Relaxed structures from a DFT study of C2H4 adsorbed on Rh(111) precovered with 4.0 CH per nm²

They can include metastable forms and reference structures, such as a clean host or a free molecule. Learned potentials proposed many of the starting structures, and made any amorphous part.

A slab (C6H8Rh64), relaxed in rev-vdW-DF2 with the first 32 atoms held:
78
Lattice="10.7803 0 0 -5.3901 9.336 0 0 0 22.5" pbc="T T F"
Rh 0 1.556 6
Rh 2.695 1.556 6
Rh 5.39 1.556 6
Rh 8.085 1.556 6
Rh -1.347 3.89 6
Rh 1.347 3.89 6
Rh 4.043 3.89 6
Rh 6.738 3.89 6
Rh -2.695 6.224 6
Rh 0 6.224 6
Rh 2.695 6.224 6
Rh 5.39 6.224 6
Rh -4.043 8.558 6
Rh -1.348 8.558 6
Rh 1.348 8.558 6
Rh 4.043 8.558 6
Rh 1.347 0.778 8.2
Rh 4.043 0.778 8.2
Rh 6.738 0.778 8.2
Rh 9.433 0.778 8.2
Rh 0 3.112 8.2
Rh 2.695 3.112 8.2
Rh 5.39 3.112 8.2
Rh 8.085 3.112 8.2
Rh -1.347 5.446 8.2
Rh 1.347 5.446 8.2
Rh 4.043 5.446 8.2
Rh 6.738 5.446 8.2
Rh -2.695 7.78 8.2
Rh 0 7.78 8.2
Rh 2.695 7.78 8.2
Rh 5.39 7.78 8.2
Rh 8.083 0.002 10.349
Rh 6.734 7.002 10.349
Rh 5.381 0.007 10.375
Rh 10.771 0.003 10.365
Rh -1.341 2.331 10.371
Rh 1.367 2.326 10.377
Rh 4.028 2.332 10.364
Rh 6.735 2.329 10.365
Rh -0.004 4.69 10.373
Rh 2.694 4.67 10.35
Rh 5.398 4.684 10.372
Rh 8.08 4.672 10.356
Rh -1.357 7.008 10.39
Rh 1.348 6.996 10.37
Rh 4.043 6.998 10.368
Rh -2.69 9.327 10.38
Rh 0.028 1.584 12.54
Rh 5.374 1.602 12.518
Rh -0.018 6.267 12.536
Rh 2.7 1.513 12.645
Rh 8.083 1.572 12.614
Rh -1.314 3.861 12.623
Rh 1.31 3.869 12.611
Rh 4.07 3.873 12.607
Rh 6.72 3.851 12.623
Rh 2.688 6.236 12.616
Rh 5.358 6.238 12.612
Rh 1.307 8.534 12.621
Rh -4.074 8.604 12.6
Rh 4.04 8.556 12.606
Rh -2.69 6.232 12.691
Rh -1.32 8.588 12.655
C 8.103 4.58 13.826
C 2.689 4.657 13.778
C 6.659 7.073 13.813
C 2.675 9.33 13.785
C 2.995 1.024 14.699
C -1.491 9.204 14.698
H 8.075 4.532 14.927
H 2.69 4.66 14.883
H 6.598 7.077 14.915
H 2.678 9.325 14.889
H 4.926 0.074 15.027
H 1.98 0.834 15.075
H 3.418 1.963 15.082
H -1.888 8.274 15.126

A slab (C6H8Rh64), relaxed in rev-vdW-DF2 with the first 32 atoms held:
78
Lattice="10.7803 0 0 -5.3901 9.336 0 0 0 22.5" pbc="T T F"
Rh 0 1.556 6
Rh 2.695 1.556 6
Rh 5.39 1.556 6
Rh 8.085 1.556 6
Rh -1.347 3.89 6
Rh 1.347 3.89 6
Rh 4.043 3.89 6
Rh 6.738 3.89 6
Rh -2.695 6.224 6
Rh 0 6.224 6
Rh 2.695 6.224 6
Rh 5.39 6.224 6
Rh -4.043 8.558 6
Rh -1.348 8.558 6
Rh 1.348 8.558 6
Rh 4.043 8.558 6
Rh 1.347 0.778 8.2
Rh 4.043 0.778 8.2
Rh 6.738 0.778 8.2
Rh 9.433 0.778 8.2
Rh 0 3.112 8.2
Rh 2.695 3.112 8.2
Rh 5.39 3.112 8.2
Rh 8.085 3.112 8.2
Rh -1.347 5.446 8.2
Rh 1.347 5.446 8.2
Rh 4.043 5.446 8.2
Rh 6.738 5.446 8.2
Rh -2.695 7.78 8.2
Rh 0 7.78 8.2
Rh 2.695 7.78 8.2
Rh 5.39 7.78 8.2
Rh 8.078 -0.001 10.347
Rh 2.693 4.673 10.344
Rh -1.352 7.008 10.346
Rh -0.002 0.003 10.374
Rh 5.405 0 10.38
Rh 1.356 2.331 10.365
Rh 4.036 2.334 10.363
Rh 6.726 2.334 10.351
Rh 9.425 2.323 10.38
Rh -2.683 4.663 10.378
Rh -0.007 4.676 10.358
Rh 5.384 4.676 10.369
Rh -4.042 7.023 10.382
Rh 1.347 7.003 10.369
Rh 4.042 6.994 10.369
Rh -2.709 9.323 10.383
Rh 2.702 1.535 12.529
Rh -0.006 1.592 12.53
Rh -1.334 3.87 12.528
Rh 5.413 6.234 12.534
Rh 5.323 1.571 12.627
Rh 1.294 3.88 12.617
Rh 4.034 3.89 12.613
Rh 6.714 3.939 12.625
Rh -2.733 6.212 12.606
Rh 0 6.22 12.602
Rh 2.681 6.229 12.618
Rh 1.334 8.534 12.613
Rh 4.048 8.535 12.597
Rh -1.355 8.597 12.608
Rh 8.078 1.569 12.699
Rh -4.107 8.594 12.781
C 6.649 2.4 13.829
C 2.668 4.651 13.796
C -1.348 7.005 13.774
C 2.704 9.247 13.822
C 1.261 0.162 14.768
H 0.431 0.865 14.914
H 6.591 2.401 14.931
H 2.656 4.655 14.899
H -1.327 7.002 14.879
C -4.373 8.109 14.87
H 2.664 9.187 14.923
H 2.246 0.564 15.027
H 5.394 7.752 15.075
H -3.578 7.435 15.194

A slab (C6H8Rh64), relaxed in rev-vdW-DF2 with the first 32 atoms held:
78
Lattice="10.7803 0 0 -5.3901 9.336 0 0 0 22.5" pbc="T T F"
Rh 0 1.556 6
Rh 2.695 1.556 6
Rh 5.39 1.556 6
Rh 8.085 1.556 6
Rh -1.347 3.89 6
Rh 1.347 3.89 6
Rh 4.043 3.89 6
Rh 6.738 3.89 6
Rh -2.695 6.224 6
Rh 0 6.224 6
Rh 2.695 6.224 6
Rh 5.39 6.224 6
Rh -4.043 8.558 6
Rh -1.348 8.558 6
Rh 1.348 8.558 6
Rh 4.043 8.558 6
Rh 1.347 0.778 8.2
Rh 4.043 0.778 8.2
Rh 6.738 0.778 8.2
Rh 9.433 0.778 8.2
Rh 0 3.112 8.2
Rh 2.695 3.112 8.2
Rh 5.39 3.112 8.2
Rh 8.085 3.112 8.2
Rh -1.347 5.446 8.2
Rh 1.347 5.446 8.2
Rh 4.043 5.446 8.2
Rh 6.738 5.446 8.2
Rh -2.695 7.78 8.2
Rh 0 7.78 8.2
Rh 2.695 7.78 8.2
Rh 5.39 7.78 8.2
Rh -0.003 0.011 10.353
Rh 2.692 0.005 10.377
Rh 5.383 0.008 10.377
Rh 8.083 0.009 10.352
Rh 1.374 2.317 10.395
Rh 4.031 2.33 10.365
Rh 6.74 2.33 10.362
Rh 9.432 2.322 10.371
Rh -2.693 4.672 10.356
Rh -0.002 4.683 10.374
Rh 2.688 4.671 10.351
Rh 5.389 4.689 10.368
Rh -1.343 7.006 10.371
Rh 1.349 6.998 10.362
Rh 4.048 7.006 10.384
Rh 6.727 6.997 10.361
Rh 5.385 1.608 12.519
Rh 5.384 6.236 12.518
Rh -0.009 6.269 12.526
Rh 2.75 1.535 12.636
Rh 0.017 1.6 12.617
Rh 8.058 1.58 12.611
Rh -1.323 3.876 12.621
Rh 1.307 3.878 12.616
Rh 4.071 3.882 12.603
Rh 6.706 3.879 12.622
Rh 2.685 6.242 12.611
Rh -2.696 6.269 12.613
Rh -4.029 8.543 12.6
Rh 1.298 8.535 12.619
Rh -1.364 8.557 12.655
Rh 4.029 8.557 12.694
C 0.074 0.031 13.818
C 7.975 0.036 13.82
C -2.701 4.684 13.785
C 2.698 4.664 13.779
C 3.215 1.112 14.682
C -1.633 9.086 14.708
H 0.103 0.08 14.92
H 7.951 0.09 14.921
H -2.705 4.688 14.889
H 2.706 4.661 14.883
H 3.912 1.902 14.993
H 2.213 1.249 15.112
H -2.308 8.31 15.089
H -0.609 8.982 15.094

A slab (C6H8Rh64), relaxed in rev-vdW-DF2 with the first 32 atoms held:
78
Lattice="10.7803 0 0 -5.3901 9.336 0 0 0 22.5" pbc="T T F"
Rh 0 1.556 6
Rh 2.695 1.556 6
Rh 5.39 1.556 6
Rh 8.085 1.556 6
Rh -1.347 3.89 6
Rh 1.347 3.89 6
Rh 4.043 3.89 6
Rh 6.738 3.89 6
Rh -2.695 6.224 6
Rh 0 6.224 6
Rh 2.695 6.224 6
Rh 5.39 6.224 6
Rh -4.043 8.558 6
Rh -1.348 8.558 6
Rh 1.348 8.558 6
Rh 4.043 8.558 6
Rh 1.347 0.778 8.2
Rh 4.043 0.778 8.2
Rh 6.738 0.778 8.2
Rh 9.433 0.778 8.2
Rh 0 3.112 8.2
Rh 2.695 3.112 8.2
Rh 5.39 3.112 8.2
Rh 8.085 3.112 8.2
Rh -1.347 5.446 8.2
Rh 1.347 5.446 8.2
Rh 4.043 5.446 8.2
Rh 6.738 5.446 8.2
Rh -2.695 7.78 8.2
Rh 0 7.78 8.2
Rh 2.695 7.78 8.2
Rh 5.39 7.78 8.2
Rh 8.086 0 10.349
Rh 4.045 2.334 10.349
Rh 8.087 4.662 10.348
Rh -0.008 0.024 10.385
Rh 2.706 0.002 10.362
Rh 1.336 2.337 10.381
Rh 6.744 2.334 10.366
Rh 9.43 2.321 10.401
Rh 0.001 4.673 10.358
Rh 2.68 4.658 10.372
Rh 5.398 4.664 10.37
Rh -1.34 7.003 10.361
Rh 1.35 7.003 10.357
Rh 4.034 7.008 10.354
Rh 6.724 7.004 10.369
Rh 0.002 9.333 10.383
Rh 1.32 3.892 12.511
Rh 5.344 6.245 12.544
Rh -1.379 8.546 12.526
Rh -4.038 8.552 12.539
Rh 2.684 1.549 12.601
Rh 5.398 1.567 12.61
Rh 8.072 1.566 12.604
Rh -1.324 3.892 12.605
Rh 4.05 3.938 12.625
Rh 6.726 3.894 12.615
Rh -0.02 6.225 12.617
Rh 2.722 6.192 12.627
Rh -2.706 6.282 12.611
Rh 4.085 8.549 12.591
Rh 1.334 8.561 12.695
Rh 0.056 1.575 12.812
C 8.163 0.035 13.81
C 4.034 2.349 13.79
C -2.689 4.699 13.775
C 1.339 6.899 13.832
H 8.231 0.033 14.912
C 0.49 0.964 14.868
C -0.119 2.236 14.878
H 4.036 2.345 14.894
H -2.683 4.701 14.88
H 1.364 6.855 14.934
H 1.564 0.877 15.05
H 10.691 0.074 15.122
H 0.492 3.125 15.066
H -1.172 2.337 15.151

A slab (C6H8Rh64), relaxed in rev-vdW-DF2 with the first 32 atoms held:
78
Lattice="10.7803 0 0 -5.3901 9.336 0 0 0 22.5" pbc="T T F"
Rh 0 1.556 6
Rh 2.695 1.556 6
Rh 5.39 1.556 6
Rh 8.085 1.556 6
Rh -1.347 3.89 6
Rh 1.347 3.89 6
Rh 4.043 3.89 6
Rh 6.738 3.89 6
Rh -2.695 6.224 6
Rh 0 6.224 6
Rh 2.695 6.224 6
Rh 5.39 6.224 6
Rh -4.043 8.558 6
Rh -1.348 8.558 6
Rh 1.348 8.558 6
Rh 4.043 8.558 6
Rh 1.347 0.778 8.2
Rh 4.043 0.778 8.2
Rh 6.738 0.778 8.2
Rh 9.433 0.778 8.2
Rh 0 3.112 8.2
Rh 2.695 3.112 8.2
Rh 5.39 3.112 8.2
Rh 8.085 3.112 8.2
Rh -1.347 5.446 8.2
Rh 1.347 5.446 8.2
Rh 4.043 5.446 8.2
Rh 6.738 5.446 8.2
Rh -2.695 7.78 8.2
Rh 0 7.78 8.2
Rh 2.695 7.78 8.2
Rh 5.39 7.78 8.2
Rh 10.774 0.005 10.345
Rh 1.344 7.004 10.345
Rh 2.688 0 10.371
Rh 5.4 0.002 10.359
Rh -1.352 2.349 10.375
Rh 1.351 2.334 10.351
Rh 6.727 2.336 10.354
Rh 4.043 2.365 10.393
Rh 0.003 4.664 10.36
Rh 2.696 4.66 10.376
Rh 5.383 4.668 10.373
Rh 8.09 4.655 10.35
Rh -1.356 7.019 10.373
Rh 4.045 7.006 10.369
Rh 6.726 6.998 10.391
Rh 2.69 9.328 10.369
Rh -1.367 3.95 12.52
Rh 4.082 8.589 12.535
Rh -0.034 1.533 12.612
Rh 5.342 1.526 12.611
Rh 8.118 1.523 12.607
Rh 2.708 1.566 12.617
Rh 1.321 3.905 12.604
Rh 4.03 3.943 12.638
Rh 6.742 3.941 12.591
Rh -2.692 6.221 12.642
Rh -0.026 6.195 12.622
Rh 2.701 6.226 12.587
Rh -4.068 8.534 12.64
Rh -1.384 8.585 12.644
Rh 1.328 8.578 12.608
Rh 5.337 6.208 12.662
C 6.751 2.341 13.743
C 1.331 2.34 13.786
C 1.341 6.995 13.777
C -2.726 7.78 13.858
C 4.207 4.481 14.7
C 5.023 5.699 14.713
H 6.75 2.351 14.849
H 1.337 2.351 14.891
H 1.341 6.992 14.882
H 3.173 4.596 15.048
H -2.731 7.79 14.961
H 4.683 3.575 15.097
H 6.051 5.582 15.082
H 4.534 6.603 15.1
